Relaxed crystal structures

LiMg6GaO8 (P4/mmm), relaxed in HSE06:
{"group": "P4/mmm", "cell": {"a": 4.179, "c": 8.404}, "sites": [["Li", "1a", 0, 0, 0], ["Mg", "1c", 0.5, 0.5, 0], ["Mg", "1d", 0.5, 0.5, 0.5], ["Mg", "4i", 0, 0.5, 0.2383], ["Ga", "1b", 0, 0, 0.5], ["O", "2e", 0, 0.5, 0.5], ["O", "2f", 0, 0.5, 0], ["O", "2g", 0, 0, 0.2744], ["O", "2h", 0.5, 0.5, 0.2532]]}

Li5GaO4 (Pbca), relaxed in HSE06:
{"group": "Pbca", "cell": {"a": 9.118, "b": 9.05, "c": 9.136}, "sites": [["Ga", "8c", 0.145, 0.1174, 0.1177], ["Li", "8c", 0.1184, 0.3968, 0.1567], ["Li", "8c", 0.1116, 0.14, 0.394], ["Li", "8c", 0.3928, 0.336, 0.1201], ["Li", "8c", 0.3727, 0.1045, 0.3537], ["Li", "8c", 0.3545, 0.373, 0.3786], ["O", "8c", 0.25, -0.0127, 1.0051], ["O", "8c", 0.0087, 0.2443, 1.0338], ["O", "8c", 0.0326, -0.0003, 0.2438], ["O", "8c", 0.2491, 0.2382, 0.2449]]}

LiMg6GaO8 (Fm-3m), relaxed in HSE06:
{"group": "Fm-3m", "cell": {"a": 8.37}, "sites": [["Ga", "4a", 0, 0, 0], ["Li", "4b", 0.5, 0.5, 0.5], ["Mg", "24d", 0, 0.25, 0.25], ["O", "8c", 0.25, 0.25, 0.25], ["O", "24e", 0.2401, 0, 0]]}

LiMg4GaO6 (C2/m), relaxed in HSE06:
{"group": "C2/m", "cell": {"a": 5.132, "b": 8.81, "c": 5.119, "beta": 109.83}, "sites": [["Ga", "2a", 0, 0, 0], ["Li", "2d", 0, 0.5, 0.5], ["Mg", "4g", 0, 0.3358, 0], ["Mg", "4h", 0, 0.1683, 0.5], ["O", "4i", 0.2346, 0, 0.7657], ["O", "8j", 0.24, 0.1654, 0.2437]]}

LiMg4GaO6 (P3112), relaxed in HSE06:
{"group": "P3_112", "cell": {"a": 5.107, "c": 14.45}, "sites": [["Ga", "3a", 0.114, 0.886, "1/3"], ["Mg", "3a", 0.4425, 0.5575, "1/3"], ["Mg", "3a", 0.7782, 0.2218, "1/3"], ["Li", "3b", 0.4459, 0.5541, "5/6"], ["Mg", "3b", 0.1102, 0.8898, "5/6"], ["Mg", "3b", 0.777, 0.223, "5/6"], ["O", "6c", 0.1125, 0.2033, 0.4126], ["O", "6c", 0.4414, 0.8944, 0.4132], ["O", "6c", 0.7806, 0.5636, 0.4147]]}

LiMg3GaO5 (C2/m), relaxed in HSE06:
{"group": "C2/m", "cell": {"a": 5.123, "b": 14.677, "c": 5.115, "beta": 109.67}, "sites": [["Ga", "4g", 0, 0.1008, 0], ["Li", "4h", 0, 0.4017, 0.5], ["Mg", "4g", 0, 0.302, 0], ["Mg", "2b", 0, 0.5, 0], ["Mg", "2c", 0, 0, 0.5], ["Mg", "4h", 0, 0.2012, 0.5], ["O", "4i", 0.2326, 0, 0.2325], ["O", "8j", 0.2393, 0.199, 0.2431], ["O", "8j", 0.2371, 0.1002, 0.7628]]}

LiMg4GaO6 (Fmmm), relaxed in HSE06:
{"group": "Fmmm", "cell": {"a": 5.904, "b": 8.377, "c": 17.639}, "sites": [["Ga", "8i", 0, 0, 0.0841], ["Li", "8i", 0, 0, 0.4187], ["Mg", "8i", 0, 0, 0.2529], ["Mg", "8e", 0.25, 0.25, 0], ["Mg", "16j", 0.25, 0.25, 0.1658], ["O", "8g", 0.2326, 0, 0], ["O", "16n", 0.2411, 0, 0.1658], ["O", "16m", 0, 0.237, 0.0832], ["O", "8c", 0, 0.25, 0.25]]}

LiMg4GaO6 (C2/m), relaxed in HSE06:
{"group": "C2/m", "cell": {"a": 5.123, "b": 26.494, "c": 5.123, "beta": 109.54}, "sites": [["Ga", "2a", 0, 0, 0], ["Ga", "4g", 0, 0.1113, 0], ["Li", "2d", 0, 0.5, 0.5], ["Li", "4h", 0, 0.3903, 0.5], ["Mg", "4g", 0, 0.2228, 0], ["Mg", "4g", 0, 0.3343, 0], ["Mg", "4g", 0, 0.4447, 0], ["Mg", "4h", 0, 0.0553, 0.5], ["Mg", "4h", 0, 0.166, 0.5], ["Mg", "4h", 0, 0.2791, 0.5], ["O", "8j", 0.2319, 0.0553, 0.2319], ["O", "8j", 0.2411, 0.1657, 0.241], ["O", "8j", 0.2479, 0.2779, 0.2517], ["O", "4i", 0.2395, 0, 0.7604], ["O", "8j", 0.237, 0.1109, 0.7629]]}
